Relaxed structures from a DFT study of interstitial H near the interface of amorphous Al2O3 on amorphous InGaZnO4

They can include metastable forms and reference structures, such as a clean host or a free molecule. Learned potentials proposed many of the starting structures, and made any amorphous part.

A periodic cell (Al52Ga20HIn20O158Zn20, charge -1), relaxed in r2SCAN:
271
Lattice="11 0 0 0 11 0 0 0 25.6374" pbc="T T T"
O 7.586 9.472 0.22
O 0.303 9.91 0.23
Ga 8.315 3.757 0.309
In 2.58 3.945 0.484
Zn 6.97 0.251 0.681
Zn 3.582 0.536 0.699
O 5.723 7.179 0.672
In 9.426 9.083 1.048
Ga 5.701 5.29 1.081
O 8.967 5.334 1.105
In 3.59 7.504 1.086
O 1.399 7.711 1.142
O 5.845 3.226 1.17
In 10.952 6.139 1.197
O 3.845 5.379 1.308
O 3.089 2.209 1.638
O 9.106 2.665 1.593
Zn 0.008 2.887 1.636
O 3.361 9.794 1.588
O 0.422 0.964 1.732
Zn 1.482 9.639 1.839
O 0.936 4.465 2.19
O 5.822 0.285 2.333
O 8.798 10.611 2.425
O 9.642 7.547 2.547
Ga 5.809 2.115 2.571
O 6.389 5.542 2.87
Zn 8.437 5.823 2.969
Ga 10.37 0.298 3.071
O 4.287 7.676 3.098
Ga 2.844 2.029 3.432
Zn 8.866 2.884 3.495
O 0.396 9.722 3.482
In 4.273 9.857 3.492
O 1.042 6.708 3.71
O 7.184 2.08 3.795
O 4.598 2.673 3.885
Zn 4.979 4.686 3.979
Ga 1.326 4.864 3.986
Ga 10.734 7.982 3.988
O 2.904 0.348 4.107
In 7.376 10.914 4.098
O 9.361 4.556 4.249
Zn 2.866 7.107 4.289
In 6.019 7.306 4.315
O 1.625 2.992 4.365
O 6.042 9.369 4.421
O 10.102 1.469 4.457
O 3.194 5.172 4.567
O 7.917 6.872 5.007
Zn 1.608 10.212 5.016
O 2.941 8.832 5.124
O 8.763 10.042 5.434
Ga 5.687 2.413 5.513
O 6.169 4.213 5.521
Zn 0.122 2.94 5.668
O 10.65 8.114 5.789
O 6.551 0.867 5.895
O 0.841 4.9 5.906
In 8.29 4.961 5.969
O 5.004 6.825 6.119
In 9.736 0.55 6.443
In 2.777 4.04 6.401
O 4.113 2.317 6.581
In 8.657 8.229 6.595
O 0.767 10.755 6.664
Zn 0.291 6.521 6.785
O 9.679 2.643 6.98
In 3.782 8.256 6.976
Zn 2.708 0.916 7.138
O 1.469 2.512 7.183
O 4.109 10.392 7.286
Zn 5.639 5.405 7.353
O 9.395 6.283 7.387
O 1.712 7.671 7.631
In 6.319 10.799 7.626
O 7.401 4.429 7.786
O 7.019 8.795 7.769
Ga 0.76 9.268 7.804
O 4.005 4.501 8.021
O 8.412 0.405 8.093
In 8.073 2.546 8.49
O 6.072 1.864 8.598
Ga 4.415 2.709 8.551
O 10.073 9.035 8.58
In 0.234 3.057 8.813
Zn 8.491 5.521 9.021
O 4.17 8.334 9.046
O 3.336 1.184 9.139
O 5.917 6.128 9.231
O 1.901 9.88 9.171
Ga 3.853 10.224 9.206
O 10.912 1.136 9.546
O 9.414 3.816 9.613
In 6.266 8.167 9.648
O 5.7 10.386 9.745
Zn 2.191 7.857 9.86
In 9.341 10.9 9.932
O 1.737 3.841 9.982
Zn 1.614 0.529 10.119
Ga 9.956 7.89 10.107
O 8.277 7.081 10.203
Ga 4.677 5.282 10.284
O 4.577 3.412 10.36
O 0.446 6.91 10.357
Zn 6.122 1.223 10.515
O 8.071 1.492 10.54
O 3.167 6.313 10.713
Ga 2.932 2.966 11.18
O 9.751 9.367 11.264
O 2.942 8.967 11.43
In 1.288 5.326 11.534
O 2.172 1.383 11.711
In 9.171 2.839 11.686
Zn 7.507 6.268 11.944
Ga 4.151 7.51 11.911
O 5.444 5.978 11.957
O 5.757 8.603 12.002
O 10.949 3.718 12.135
O 5.339 1.276 12.219
O 8.139 4.537 12.383
O 2.888 4.196 12.518
Zn 5.014 10.408 12.629
O 10.118 1.15 12.768
Ga 0.943 1.311 13.069
O 8.271 7.742 13.149
Ga 9.821 8.893 13.058
Ga 2.377 9.223 13.245
H 3.627 10.478 13.327
Zn 4.38 4.929 13.402
O 0.57 8.275 13.374
O 3.337 7.441 13.531
O 0.697 5.586 13.625
Ga 5.975 2.081 13.698
Ga 6.672 8.438 13.749
O 7.828 2.235 13.831
Al 0.025 4.011 13.881
O 1.356 10.746 13.925
O 5.901 3.886 14.002
Al 7.79 4.099 14.06
O 6.433 10.214 14.118
O 1.017 2.631 14.33
O 9.47 9.905 14.533
Al 0.708 6.993 14.594
In 9.313 1.024 14.776
O 9.51 3.95 14.83
O 7.476 5.599 15.046
O 5.758 7.626 15.237
O 2.949 9.188 15.218
O 4.14 5.703 15.337
Al 3.62 7.524 15.342
O 5.375 1.464 15.386
O 10.23 7.233 15.53
Al 1.821 10.439 15.629
Al 6.245 10.943 15.703
Al 5.835 5.703 15.832
O 1.976 6.733 15.751
O 3.08 3.383 15.862
Al 8.7 6.468 16.024
Al 9.816 8.961 15.989
Al 1.391 2.519 16.102
Al 2.499 5.043 16.117
O 7.888 0.281 16.272
O 2.206 0.974 16.318
O 10.519 1.887 16.378
Al 4.613 2.75 16.427
O 0.718 4.254 16.402
O 8.222 8.209 16.382
O 0.378 9.704 16.441
Al 9.855 3.584 16.664
O 5.752 4.1 16.777
O 5.542 9.764 16.803
Al 6.53 8.218 16.932
O 8.082 2.813 17.214
O 8.938 5.149 17.205
O 3.975 7.679 17.302
O 6.634 6.387 17.389
Al 7.292 4.326 17.619
Al 7.936 1.168 17.796
Al 4.183 9.332 17.84
O 2.713 10.178 17.799
O 4.297 1.907 17.933
O 2.616 5.222 17.889
O 1.531 2.528 18.125
Al 0.964 9.585 18.137
Al 2.628 1.035 18.169
Al 2.757 6.892 18.346
O 10.287 3.482 18.53
Al 1.138 4.324 18.486
O 1.377 7.937 18.565
O 6.508 0.55 18.656
O 6.775 8.512 18.716
O 10.205 9.086 18.675
O 9.337 0.838 18.809
Al 10.903 1.807 18.775
O 0.84 0.198 18.913
O 0.108 5.746 18.866
Al 7.214 6.793 19.146
Al 9.466 5.032 19.229
O 7.473 4.72 19.337
Al 10.698 7.426 19.299
O 8.944 6.814 19.375
Al 5.123 1.509 19.481
O 4.577 9.351 19.639
Al 9.498 10.319 19.706
Al 6.401 9.976 19.787
O 3.347 0.897 19.924
O 3.472 6.773 19.964
O 1.861 4.271 20.307
O 5.963 6.391 20.351
O 0.442 1.91 20.544
O 5.993 2.799 20.463
O 7.998 10.189 20.536
Al 4.863 7.771 20.749
Al 0.978 0.189 20.784
Al 6.166 4.624 20.775
O 5.585 0.349 20.89
O 2.073 9.749 20.879
O 9.792 4.692 20.962
Al 2.955 5.473 21.028
O 0.13 7.451 21.023
Al 3.768 10.465 20.959
O 10.434 10.389 21.155
Al 1.337 3.043 21.465
O 6.22 8.768 21.483
O 4.385 4.575 21.62
Al 6.605 1.654 21.821
Al 0.089 5.764 21.827
Al 1.684 8.156 21.787
O 3.639 8.257 22.024
O 1.866 6.276 22.17
Al 7.604 9.612 22.154
O 8.272 2.335 22.256
O 7.197 4.853 22.301
Al 8.875 4.186 22.392
O 2.711 2.456 22.497
O 1.027 0.429 22.601
O 0.493 4.002 22.654
O 3.89 10.935 22.775
Al 4.158 3.378 22.908
Al 10.62 10.224 22.922
O 7.002 0.1 23.029
O 9.065 9.068 23.025
O 5.626 2.407 23.13
O 9.809 5.927 23.109
Al 2.5 0.865 23.329
O 0.769 8.822 23.294
O 5.037 6.425 23.625
Al 4.16 7.897 23.645
Al 6.593 5.75 23.712
Al 9.296 7.448 23.777
Al 5.365 10.817 23.757
Al 8.711 1.714 23.876
O 10.003 0.529 24.216
O 9.33 3.537 24.201
O 7.595 7.149 24.206
Al 0.111 3.953 24.335
O 5.372 9.112 24.268
O 4.07 3.481 24.678
O 2.844 8.032 24.777
O 2.183 0.553 24.993
Al 5.724 2.646 25.019
Al 1.06 8.373 25.025
O 6.71 4.598 25.097
O 5.214 0.812 25.234
O 7.514 1.955 25.186
O 0.996 5.163 25.234
Al 6.573 8.209 25.211
O 0.606 2.587 25.339
O 10.274 7.654 25.25
Al 0.467 0.749 25.502

A periodic cell (Al52Ga20HIn20O158Zn20, charge -1), relaxed in r2SCAN:
271
Lattice="11 0 0 0 11 0 0 0 25.6374" pbc="T T T"
O 7.601 9.486 0.247
Ga 8.293 3.754 0.314
O 0.296 9.916 0.252
In 2.585 3.953 0.496
Zn 6.888 0.247 0.607
O 5.721 7.178 0.638
Zn 3.628 0.517 0.7
Ga 5.712 5.3 1.098
O 8.973 5.338 1.069
In 3.595 7.513 1.094
O 1.401 7.704 1.12
In 9.434 9.085 1.116
O 5.899 3.237 1.178
In 10.96 6.135 1.158
O 3.855 5.392 1.317
O 3.381 9.74 1.548
O 3.114 2.212 1.604
O 9.087 2.662 1.589
O 0.438 0.965 1.748
Zn 10.99 2.879 1.653
Zn 1.513 9.627 1.84
O 5.635 0.317 2.132
O 0.935 4.465 2.173
Ga 5.832 2.078 2.558
O 9.718 7.502 2.567
O 8.89 10.512 2.607
O 6.436 5.561 2.875
Zn 8.483 5.778 2.95
Ga 10.468 0.284 3.145
O 4.403 7.704 3.101
Ga 2.912 2.005 3.401
In 4.428 9.885 3.408
Zn 8.861 2.812 3.51
O 0.496 9.696 3.514
O 1.185 6.71 3.706
O 7.189 1.935 3.792
O 4.654 2.659 3.889
O 2.996 0.309 4.035
Zn 5.066 4.679 4.016
Ga 1.398 4.849 3.954
Ga 10.846 7.94 3.989
O 9.317 4.512 4.231
O 1.691 2.962 4.324
Zn 3.002 7.104 4.331
In 6.141 7.357 4.319
O 6.226 9.439 4.345
In 7.663 10.928 4.404
O 10.096 1.472 4.468
O 3.261 5.152 4.559
Zn 1.756 10.166 4.997
O 8.005 6.902 5.074
O 3.116 8.825 5.167
Ga 5.732 2.35 5.532
O 6.229 4.15 5.533
Zn 0.107 2.82 5.599
O 0.84 4.814 5.826
O 10.769 8.059 5.793
O 8.967 10.13 5.819
In 8.313 4.946 5.979
O 6.712 0.921 6.075
O 5.129 6.784 6.106
In 2.799 3.95 6.321
O 4.14 2.231 6.568
Zn 0.351 6.419 6.725
In 8.789 8.203 6.71
O 1.012 10.66 6.711
In 4.005 8.264 6.989
In 9.98 0.465 7.063
O 1.481 2.477 7.117
O 9.701 2.61 7.05
Zn 2.719 0.851 7.162
Zn 5.657 5.334 7.379
O 9.48 6.204 7.39
O 4.293 10.364 7.354
O 1.861 7.503 7.572
Ga 0.897 9.101 7.744
O 7.435 4.411 7.813
O 7.049 8.753 7.815
In 6.447 10.8 7.795
O 3.988 4.44 7.972
O 8.416 0.364 8.488
Ga 4.373 2.657 8.544
O 10.194 8.893 8.468
In 8.073 2.526 8.551
O 6.053 1.875 8.689
In 0.261 3.076 8.737
Zn 8.558 5.49 9.018
O 10.919 1.041 9.115
O 3.275 1.13 9.116
O 4.258 8.299 9.101
O 2.022 9.658 9.193
Ga 3.895 10.212 9.235
O 5.889 6.066 9.268
O 9.463 3.818 9.648
Zn 2.238 7.608 9.579
In 6.337 8.103 9.673
O 1.643 3.96 9.973
O 5.668 10.395 9.953
Ga 9.927 7.959 10.084
Zn 1.462 0.273 10.159
O 8.293 7.013 10.202
Ga 4.647 5.267 10.329
O 4.482 3.407 10.364
O 0.443 7.006 10.423
In 9.539 0.19 10.509
Zn 6.085 1.328 10.593
O 8.012 1.677 10.701
O 3.152 6.395 10.759
Ga 2.81 3.015 11.135
H 0.351 10.511 11.159
O 9.313 9.263 11.303
O 2.08 1.432 11.592
In 1.187 5.379 11.589
In 9.136 3.071 11.711
O 3.377 9.35 11.788
O 5.37 5.907 12.014
Zn 7.443 6.342 11.967
Ga 4.183 7.498 11.963
O 5.89 8.427 11.995
Zn 5.057 10.305 12.244
O 5.175 1.219 12.262
O 10.939 3.741 12.263
O 2.787 4.219 12.512
O 8.029 4.622 12.459
O 10.032 1.122 12.637
Ga 0.883 1.255 12.95
Ga 9.714 8.873 13.067
O 8.253 7.672 13.329
Ga 2.251 9.153 13.264
Zn 4.301 4.862 13.415
O 0.497 8.3 13.382
O 3.2 7.378 13.495
Ga 5.887 2.024 13.703
O 0.615 5.631 13.654
O 7.737 2.211 13.825
Ga 6.649 8.438 13.798
O 1.488 10.775 13.871
O 5.808 3.828 14.044
Al 0.05 4.021 14.06
Al 7.684 4.073 14.096
O 6.252 10.2 14.064
O 0.885 2.466 14.308
O 9.462 9.959 14.53
Al 0.644 7.023 14.626
In 9.282 1.089 14.747
O 9.408 3.864 14.831
O 7.4 5.572 15.087
O 3.065 9.258 15.084
O 5.688 7.618 15.244
O 4.076 5.713 15.328
Al 3.602 7.536 15.308
O 5.295 1.449 15.402
O 10.189 7.27 15.577
Al 1.895 10.463 15.605
Al 6.178 10.934 15.667
O 3.035 3.406 15.805
O 1.941 6.809 15.759
Al 5.763 5.718 15.853
Al 1.366 2.522 16.05
O 0.645 4.271 16.043
Al 8.635 6.505 16
Al 9.791 9.008 16.004
Al 2.418 5.065 16.061
O 7.826 0.312 16.221
O 2.206 1.005 16.301
O 8.16 8.255 16.342
Al 4.564 2.777 16.405
O 0.419 9.702 16.361
O 10.486 1.894 16.453
Al 9.784 3.6 16.649
O 5.691 4.127 16.802
O 5.512 9.765 16.797
Al 6.49 8.23 16.939
O 8.039 2.845 17.219
O 8.912 5.186 17.186
O 3.932 7.686 17.284
O 6.599 6.408 17.395
Al 7.252 4.369 17.61
O 2.701 10.185 17.712
Al 7.883 1.183 17.759
O 2.494 5.224 17.838
Al 4.161 9.331 17.84
O 4.257 1.955 17.926
O 1.506 2.6 18.047
Al 2.602 1.07 18.138
Al 0.952 9.608 18.074
Al 2.703 6.893 18.315
O 10.293 3.54 18.484
O 1.348 7.97 18.546
O 6.466 0.564 18.63
Al 10.862 1.819 18.647
Al 1.137 4.323 18.638
O 10.174 9.125 18.589
O 6.74 8.528 18.714
O 0.839 0.232 18.831
O 9.297 0.855 18.763
O 0.105 5.77 18.895
Al 9.441 5.072 19.211
Al 7.192 6.814 19.151
O 7.462 4.764 19.327
O 8.929 6.858 19.344
Al 10.679 7.466 19.281
Al 5.098 1.541 19.46
O 4.537 9.367 19.625
Al 9.469 10.342 19.664
Al 6.367 9.998 19.781
O 3.304 0.915 19.89
O 3.442 6.762 19.927
O 1.873 4.257 20.336
O 5.938 6.411 20.349
O 5.987 2.824 20.434
O 0.435 1.946 20.45
O 7.977 10.204 20.505
Al 0.967 0.227 20.721
Al 4.831 7.785 20.735
Al 6.151 4.644 20.78
O 2.049 9.771 20.843
O 5.549 0.38 20.863
O 9.77 4.724 20.94
Al 3.736 10.494 20.932
Al 2.943 5.495 21.042
O 0.101 7.499 21.008
O 10.428 10.416 21.099
Al 1.304 3.016 21.48
O 6.188 8.802 21.452
O 4.371 4.592 21.612
Al 6.598 1.682 21.805
Al 0.052 5.801 21.813
Al 1.658 8.19 21.777
O 3.607 8.253 22.007
O 1.822 6.293 22.148
Al 7.589 9.627 22.127
O 8.273 2.351 22.241
O 7.194 4.875 22.289
Al 8.873 4.207 22.388
O 1.013 0.493 22.537
O 2.7 2.478 22.506
O 0.44 3.993 22.637
O 3.857 10.937 22.737
Al 4.147 3.405 22.911
Al 10.609 10.265 22.883
O 6.976 0.114 22.982
O 9.056 9.092 22.987
O 5.626 2.455 23.098
O 9.785 5.962 23.089
Al 2.481 0.874 23.322
O 0.765 8.875 23.281
O 5.03 6.44 23.574
Al 4.151 7.908 23.634
Al 6.586 5.771 23.706
Al 5.342 10.823 23.703
Al 9.283 7.483 23.772
Al 8.723 1.74 23.866
O 10.009 0.539 24.188
O 9.321 3.551 24.195
O 7.583 7.18 24.189
O 5.374 9.128 24.249
Al 0.108 3.932 24.334
O 4.074 3.513 24.676
O 2.834 8.037 24.758
O 2.181 0.536 24.983
Al 5.728 2.677 24.999
Al 1.055 8.4 25.019
O 5.188 0.847 25.14
O 6.701 4.608 25.078
O 7.506 1.956 25.157
O 1.006 5.15 25.206
O 10.265 7.681 25.24
Al 6.578 8.236 25.212
O 0.591 2.573 25.343
Al 0.476 0.743 25.524

A periodic cell (Al52Ga20HIn20O158Zn20, charge -1), relaxed in r2SCAN:
271
Lattice="11 0 0 0 11 0 0 0 25.6374" pbc="T T T"
O 7.584 9.479 0.216
O 0.298 9.915 0.227
Ga 8.306 3.763 0.311
In 2.572 3.951 0.482
Zn 6.956 0.254 0.67
Zn 3.567 0.546 0.691
O 5.715 7.183 0.66
Ga 5.695 5.297 1.083
O 8.96 5.342 1.097
In 3.581 7.509 1.085
O 1.392 7.717 1.132
In 9.424 9.086 1.051
O 5.845 3.23 1.168
In 10.948 6.143 1.185
O 3.84 5.386 1.298
O 3.082 2.216 1.632
O 9.1 2.673 1.594
Zn 0.003 2.89 1.637
O 3.364 9.794 1.566
O 0.415 0.968 1.724
Zn 1.486 9.645 1.838
O 0.935 4.473 2.184
O 5.823 0.287 2.324
O 8.811 10.598 2.442
O 9.656 7.543 2.543
Ga 5.82 2.116 2.57
O 6.392 5.547 2.869
Zn 8.444 5.818 2.97
Ga 10.386 0.292 3.077
O 4.293 7.685 3.095
Ga 2.851 2.035 3.432
Zn 8.88 2.873 3.506
O 0.421 9.725 3.491
In 4.287 9.867 3.47
O 1.073 6.722 3.707
O 7.193 2.07 3.794
O 4.609 2.673 3.881
Zn 5.002 4.682 3.997
Ga 1.351 4.874 3.975
Ga 10.753 7.984 3.979
O 2.9 0.341 4.068
In 7.391 10.914 4.115
O 9.357 4.555 4.251
Zn 2.888 7.122 4.318
In 6.027 7.311 4.31
O 1.635 3.002 4.365
O 6.049 9.374 4.416
O 10.119 1.462 4.459
O 3.216 5.184 4.567
O 7.924 6.878 5.011
Zn 1.636 10.22 5.038
O 2.983 8.851 5.142
Ga 5.692 2.406 5.52
O 6.189 4.204 5.532
O 8.771 10.042 5.457
Zn 0.118 2.967 5.681
O 10.656 8.118 5.777
O 6.564 0.865 5.908
O 0.855 4.91 5.886
In 8.285 4.965 5.971
O 5.046 6.845 6.141
In 2.781 4.042 6.395
In 9.762 0.54 6.456
O 4.116 2.325 6.57
In 8.671 8.226 6.603
O 0.806 10.75 6.702
Zn 0.303 6.531 6.752
O 9.672 2.617 6.964
In 3.878 8.329 6.977
Zn 2.693 0.951 7.23
O 1.461 2.52 7.181
O 4.144 10.441 7.317
Zn 5.652 5.427 7.404
O 9.422 6.285 7.378
O 1.744 7.678 7.605
In 6.345 10.826 7.667
O 7.425 4.455 7.811
O 7.045 8.811 7.808
Ga 0.805 9.299 7.874
O 4.005 4.516 8.005
O 8.432 0.403 8.114
In 8.103 2.552 8.48
Ga 4.444 2.733 8.533
O 6.106 1.892 8.592
O 10.12 9.025 8.623
In 0.318 2.911 8.904
Zn 8.6 5.478 9.022
O 4.207 8.389 9.071
O 3.374 1.256 9.164
O 2 9.787 9.249
Ga 3.862 10.326 9.239
O 5.889 6.139 9.282
O 10.988 0.99 9.585
O 9.479 3.752 9.61
Zn 2.263 7.679 9.594
In 6.296 8.165 9.676
O 5.707 10.432 9.813
O 1.757 3.91 9.963
In 9.312 10.899 9.967
Ga 9.959 7.885 10.14
O 8.322 6.989 10.215
O 4.612 3.429 10.358
Ga 4.693 5.294 10.376
O 0.5 6.973 10.415
Zn 6.093 1.312 10.534
O 8.052 1.508 10.569
Zn 1.325 10.992 10.645
O 3.204 6.445 10.758
Ga 2.924 2.918 11.086
O 9.416 9.301 11.275
In 1.309 5.345 11.565
O 2.159 1.4 11.703
In 9.174 2.848 11.692
H 0.8 9.958 11.722
O 3.431 9.392 11.839
O 5.428 5.948 12.042
Zn 7.516 6.267 11.964
Ga 4.216 7.541 11.998
O 5.917 8.488 11.959
O 10.932 3.767 12.135
O 5.242 1.239 12.241
O 2.902 4.187 12.432
O 8.104 4.515 12.395
Zn 5.043 10.344 12.391
O 10.134 1.192 12.821
Ga 0.975 1.32 13.093
Ga 9.766 8.919 13.054
Ga 2.179 9.219 13.237
O 8.303 7.685 13.259
Zn 4.33 4.881 13.427
O 0.5 8.268 13.446
O 3.194 7.368 13.487
Ga 5.928 2.054 13.698
O 0.717 5.572 13.681
O 7.78 2.204 13.832
Ga 6.704 8.43 13.764
Al 0.004 4.009 13.884
O 5.862 3.853 14.026
O 1.508 10.821 14.001
Al 7.75 4.069 14.067
O 6.278 10.192 14.065
O 1.011 2.651 14.345
O 9.468 9.928 14.546
Al 0.677 6.973 14.652
In 9.31 1.056 14.794
O 9.486 3.907 14.831
O 7.454 5.575 15.052
O 3.094 9.253 15.072
O 5.736 7.62 15.215
O 4.119 5.719 15.325
Al 3.623 7.54 15.287
O 5.317 1.453 15.386
O 10.219 7.217 15.6
Al 1.96 10.446 15.697
Al 6.197 10.936 15.665
Al 5.814 5.704 15.827
O 1.978 6.797 15.786
O 3.071 3.422 15.856
Al 8.656 6.481 16.032
Al 9.832 8.964 15.997
Al 1.393 2.55 16.108
Al 2.483 5.078 16.119
O 7.839 0.291 16.233
O 2.239 1.027 16.334
O 10.528 1.895 16.42
Al 4.592 2.764 16.423
O 0.703 4.283 16.407
O 8.198 8.238 16.352
O 0.44 9.677 16.392
Al 9.844 3.596 16.67
O 5.731 4.113 16.783
O 5.536 9.768 16.795
Al 6.515 8.227 16.925
O 8.065 2.806 17.209
O 8.916 5.149 17.201
O 3.975 7.691 17.288
O 6.632 6.405 17.372
Al 7.278 4.319 17.614
O 2.713 10.168 17.688
Al 7.91 1.157 17.773
Al 4.191 9.333 17.842
O 4.294 1.937 17.942
O 2.606 5.238 17.89
O 1.528 2.555 18.124
Al 0.957 9.585 18.105
Al 2.626 1.065 18.165
Al 2.755 6.909 18.335
O 10.27 3.493 18.528
Al 1.125 4.341 18.486
O 1.378 7.955 18.577
O 10.19 9.094 18.618
O 6.494 0.545 18.652
Al 10.889 1.808 18.722
O 6.758 8.518 18.71
O 9.327 0.822 18.77
O 0.861 0.202 18.872
O 0.093 5.76 18.853
Al 7.2 6.798 19.139
Al 9.451 5.043 19.219
O 7.457 4.733 19.328
Al 10.688 7.436 19.284
O 8.931 6.83 19.36
Al 5.12 1.515 19.478
O 4.558 9.359 19.631
Al 9.482 10.313 19.68
Al 6.389 9.98 19.788
O 3.34 0.884 19.902
O 3.464 6.779 19.958
O 1.839 4.282 20.303
O 5.952 6.398 20.347
O 0.431 1.908 20.507
O 5.99 2.803 20.459
O 7.991 10.193 20.527
Al 4.851 7.773 20.747
Al 0.972 0.194 20.754
Al 6.155 4.629 20.773
O 5.573 0.355 20.886
O 2.066 9.754 20.863
O 9.776 4.707 20.951
Al 2.941 5.478 21.019
O 0.115 7.463 21.01
Al 3.759 10.466 20.959
O 10.435 10.379 21.119
Al 1.311 3.041 21.449
O 6.208 8.78 21.466
O 4.372 4.577 21.609
Al 6.599 1.661 21.821
Al 0.075 5.774 21.816
Al 1.672 8.165 21.776
O 3.63 8.271 22.018
Al 7.593 9.62 22.147
O 1.851 6.285 22.159
O 8.266 2.341 22.253
O 7.188 4.859 22.296
Al 8.869 4.197 22.388
O 2.695 2.464 22.479
O 1.014 0.441 22.571
O 0.468 3.999 22.641
O 3.875 10.944 22.768
Al 4.144 3.382 22.901
Al 10.612 10.233 22.898
O 6.988 0.105 23.02
O 9.058 9.076 23.008
O 5.615 2.415 23.123
O 9.799 5.938 23.098
Al 2.482 0.874 23.315
O 0.762 8.835 23.282
O 5.029 6.433 23.601
Al 4.151 7.904 23.639
Al 6.583 5.757 23.707
Al 9.286 7.458 23.769
Al 5.352 10.826 23.751
Al 8.71 1.728 23.874
O 9.999 0.534 24.2
O 9.32 3.547 24.198
O 7.585 7.16 24.195
Al 0.103 3.953 24.328
O 5.366 9.12 24.259
O 4.058 3.485 24.671
O 2.835 8.036 24.768
O 2.169 0.558 24.978
Al 5.716 2.656 25.014
Al 1.053 8.384 25.017
O 6.699 4.604 25.091
O 5.203 0.82 25.226
O 7.507 1.959 25.18
O 0.99 5.165 25.222
O 10.267 7.663 25.239
Al 6.567 8.218 25.207
O 0.593 2.589 25.334
Al 0.457 0.752 25.499
